Relaxed point defects in Pr2ScPt2 (C2/m)

Each is one defect in a periodic cell, named by the atoms that it adds and removes. Nearby atoms may have rearranged, and its site needn't be the most stable one. Unless it was free, the lattice is the bulk crystal's, which may come from another functional.

One interstitial H atom (HPr8Pt8Sc4, net moment 0.7 μB), relaxed in r2SCAN with the lattice free:
21
Lattice="-0.0013 -7.9785 -0.0013 0.7242 5.9856 9.7733 -7.1404 -3.992 -9.8668" pbc="T T T"
Sc -6.535 -5.975 -6.259
Sc -6.519 -2.023 -6.234
Pt -4.957 -7.979 -5.529
Pt -4.929 -4.009 -5.504
Pr -4.199 -2.001 -3.108
Pr -4.191 -5.997 -3.05
Pt -5.736 -0.053 -1.356
Pt -5.703 -3.955 -1.348
H -3.01 -6.004 -1.038
Pr -1.669 -7.945 -0.811
Pr -1.704 -4.033 -0.821
Pr -4.705 -5.994 0.694
Pr -4.784 -2.003 0.768
Pt -0.691 -6.006 1.302
Pt -0.739 -1.99 1.254
Pr -2.209 -3.996 3.017
Pr -2.237 -0.006 3.026
Pt -1.476 -1.989 5.442
Pt -1.47 1.973 5.454
Sc 0.134 -0.01 6.148
Sc 0.103 -3.995 6.152
